Relaxed surfaces of Cs2CrO4 (Pnma)

Miller indices refer to the conventional cell with roughly a = 8.4 Å, b = 6.3 Å, c = 11.2 Å. A slab's termination, or an adsorbate's site, needn't be the most stable one. Unless it was free, the lattice is the bulk crystal's, which may come from another functional.

A (001) slab (4 Cr, 8 Cs and 16 O atoms), relaxed in r2SCAN+U:
28
Lattice="6.2956 0 0 0 8.4531 0 0 0 26.3615" pbc="T T F"
Cs 1.574 3.86 8.287
O 3.377 1.635 8.884
O 6.067 1.635 8.884
O 4.722 3.923 9.357
Cs 4.722 7.179 9.365
Cr 4.722 2.287 9.554
O 1.574 6.488 9.566
O 4.722 1.903 11.161
Cr 1.574 6.183 11.178
O 1.574 4.559 11.427
Cs 1.574 1.39 11.462
O 0.229 6.851 11.853
O 2.919 6.851 11.853
Cs 4.722 4.447 12.591
Cs 4.722 0.221 13.77
O 0.229 2.624 14.509
O 2.919 2.624 14.509
O 1.574 0.332 14.935
Cs 1.574 5.617 14.899
Cr 1.574 1.956 15.183
O 4.722 6.129 15.201
O 1.574 2.261 16.795
Cr 4.722 6.513 16.807
Cs 4.722 2.952 16.997
O 4.722 8.149 17.004
O 3.377 5.862 17.477
O 6.067 5.862 17.477
Cs 1.574 8.086 18.075

A (102) slab (12 Cr, 24 Cs and 48 O atoms), relaxed in r2SCAN+U:
84
Lattice="6.2956 0 0 0 20.2871 0 0 0 30.4993" pbc="T T F"
Cs 1.574 1.269 8.33
O 4.722 1.586 8.593
O 1.574 11.823 8.726
Cs 4.722 4.488 9
Cs 4.722 12.835 9.097
O 1.574 9.272 9.596
O 1.574 3.958 9.825
Cr 1.574 10.848 10.031
Cr 4.722 1.027 10.149
Cs 4.722 8.687 10.213
O 3.378 15.486 10.275
O 6.065 15.486 10.275
O 3.364 0.143 10.413
O 6.079 0.143 10.413
O 0.215 6.122 10.686
O 2.932 6.122 10.686
Cr 1.574 5.223 10.891
O 0.213 11.147 10.933
O 2.935 11.147 10.933
Cs 1.574 17.784 10.947
O 4.722 2.323 11.159
Cr 4.722 15.616 11.202
O 4.722 17.034 12.033
Cs 1.574 13.841 12.208
O 4.722 14.348 12.268
Cs 1.574 1.718 12.382
O 1.574 4.654 12.432
Cs 1.574 8.429 12.802
Cs 4.722 4.854 13.05
O 4.722 8.547 13.256
Cs 4.722 11.535 13.505
O 1.574 19.156 13.617
Cs 4.722 19.646 13.567
O 1.574 16.492 14.008
O 1.574 11.009 14.648
Cr 1.574 17.954 14.743
O 3.377 2.192 14.818
O 6.067 2.192 14.818
Cr 4.722 8.008 14.818
Cs 4.722 15.688 14.867
O 3.377 7.095 15.058
O 6.066 7.095 15.058
O 0.229 13.192 15.441
O 2.919 13.192 15.441
Cs 1.574 4.599 15.632
Cr 1.574 12.279 15.682
O 0.229 18.095 15.681
O 2.919 18.095 15.681
Cr 4.722 2.333 15.756
O 4.722 9.278 15.852
O 4.722 3.795 16.491
Cs 1.574 0.641 16.933
O 4.722 1.131 16.882
Cs 1.574 8.752 16.994
O 1.574 11.74 17.243
Cs 1.574 15.433 17.449
Cs 4.722 11.859 17.697
O 4.722 15.633 18.067
Cs 4.722 18.569 18.117
O 1.574 5.939 18.232
Cs 4.722 6.446 18.291
O 1.574 3.253 18.467
Cr 1.574 4.671 19.298
O 1.574 17.964 19.34
Cs 4.722 2.503 19.553
O 3.361 9.14 19.567
O 6.083 9.14 19.567
Cr 4.722 15.064 19.608
O 3.363 14.165 19.813
O 6.08 14.165 19.813
O 0.216 20.144 20.086
O 2.932 20.144 20.086
O 0.23 4.802 20.224
O 2.917 4.802 20.224
Cs 1.574 11.601 20.286
Cr 1.574 19.261 20.35
Cr 4.722 9.439 20.468
O 4.722 16.329 20.675
O 4.722 11.015 20.903
Cs 1.574 7.452 21.402
Cs 1.574 15.799 21.499
O 4.722 8.464 21.774
O 1.574 18.701 21.906
Cs 4.722 19.018 22.169

A (010) slab (8 Cr, 16 Cs and 32 O atoms), relaxed in r2SCAN+U:
56
Lattice="8.4531 0 0 0 11.2136 0 0 0 28.5157" pbc="T T F"
O 5.678 7.113 8.411
O 1.451 9.707 8.411
Cs 2.695 6.984 9.439
Cs 6.922 9.837 9.439
O 1.677 0.844 9.718
Cs 4.283 2.185 9.658
Cs 0.056 3.422 9.658
O 5.904 4.763 9.718
Cr 6.338 6.357 9.686
O 7.981 6.478 9.664
O 3.754 10.343 9.664
Cr 2.112 10.463 9.686
O 5.778 7.089 11.063
O 1.551 9.732 11.063
O 6.765 1.504 11.151
O 2.538 4.103 11.151
Cr 6.209 0.852 12.557
O 4.578 1.012 12.618
O 0.351 4.595 12.618
Cr 1.982 4.755 12.557
O 2.394 6.346 12.608
O 6.62 10.474 12.608
Cs 8.241 7.778 12.72
Cs 4.015 9.042 12.72
Cs 1.401 1.025 12.787
Cs 5.627 4.581 12.787
O 6.877 1.619 13.849
O 2.651 3.988 13.849
O 5.802 7.225 14.667
O 1.576 9.595 14.667
Cs 2.826 6.632 15.729
Cs 7.053 10.188 15.729
Cs 4.439 2.171 15.796
Cs 0.212 3.436 15.796
O 1.833 0.739 15.908
O 6.06 4.867 15.908
O 8.102 6.619 15.897
O 3.875 10.201 15.897
Cr 6.471 6.459 15.958
Cr 2.244 10.362 15.958
O 5.915 7.111 17.365
O 1.688 9.71 17.365
O 6.902 1.482 17.453
O 2.675 4.125 17.453
Cr 6.341 0.751 18.83
Cr 2.115 4.856 18.83
O 2.55 6.45 18.797
O 6.776 10.37 18.797
O 4.699 0.871 18.852
O 0.472 4.736 18.852
Cs 8.397 7.792 18.858
Cs 4.17 9.028 18.858
Cs 1.531 1.377 19.077
Cs 5.758 4.23 19.077
O 7.002 1.507 20.105
O 2.775 4.1 20.105

A (111) slab (12 Cr, 24 Cs and 48 O atoms), relaxed in r2SCAN+U with the first 32 atoms held:
84
Lattice="10.5399 0 0 3.7604 12.2979 0 0 0 30.1141" pbc="T T F"
Cs 11.955 5.59 12.573
Cs 3.557 2.023 12.716
Cs 7.724 4.196 12.794
Cs 9.866 0.629 12.937
O 6.825 1.142 13.147
Cs 10.707 10.008 13.543
O 9.455 7.061 13.657
O 6.864 7.757 13.695
O 10.254 3.401 14.502
O 3.435 10.269 14.489
Cr 8.177 7.434 14.622
O 2.719 7.69 14.584
Cs 6.477 10.767 14.733
Cr 6.494 1.225 14.756
O 1.412 1.366 14.973
O 2.304 3.891 14.998
O 5.216 0.255 15.116
O 6.109 2.78 15.141
Cr 1.027 2.921 15.358
Cs 4.805 5.677 15.381
O 8.562 8.754 15.53
Cr 3.104 9.01 15.492
O 7.807 0.745 15.612
O 7.847 6.175 15.626
O 4.417 8.687 16.419
O 12.367 9.383 16.457
Cs 11.114 6.436 16.571
O 11.236 3.004 16.967
Cs 8.194 3.517 17.177
Cs 14.097 12.248 17.32
Cs 3.964 2.123 17.398
Cs 9.866 10.854 17.541
O 10.855 3.261 8.461
Cs 11.718 6.367 8.492
Cs 3.149 2.683 8.57
O 12.986 9.235 8.88
Cs 3.971 11.87 9.102
O 10.432 9.912 9.295
O 3.425 0.148 9.923
O 3.496 5.36 9.889
Cr 10.376 3.26 10.035
Cr 11.847 9.556 10.011
O 6.437 9.859 10.024
Cs 6.454 0.565 10.219
O 9.168 2.176 10.293
O 5.242 3.41 10.466
O 9.922 4.784 10.47
O 6.047 5.988 10.554
Cr 4.808 4.964 10.809
Cs 8.474 7.808 10.78
O 1.137 2.817 10.943
O 12.353 10.847 10.919
Cr 6.874 11.158 10.911
O 11.633 8.229 10.975
O 8.192 10.816 11.826
Cs 4.35 8.478 11.877
O 5.603 11.535 11.892
O 4.387 5.038 12.399
O 6.894 11.406 17.715
O 5.678 4.909 18.222
Cs 6.931 7.966 18.237
O 3.089 5.628 18.288
O 10.188 8.215 19.139
O 6.383 1.329 19.171
Cr 4.407 5.286 19.203
O 9.468 5.597 19.195
Cs 2.807 8.636 19.334
Cr 6.473 11.48 19.305
O 2.279 0.736 19.648
O 5.234 10.456 19.56
O 11.899 11.66 19.644
O 8.893 1.97 19.821
Cs 11.607 3.581 19.895
Cr 7.685 0.886 20.079
O 4.844 6.585 20.09
Cr 9.974 6.888 20.103
O 4.096 3.998 20.191
O 7.786 11.084 20.225
O 11.39 6.532 20.819
Cs 7.311 4.574 21.012
O 8.835 7.209 21.234
Cs 4.372 1.463 21.544
Cs 10.103 10.077 21.622
O 7.206 0.885 21.653
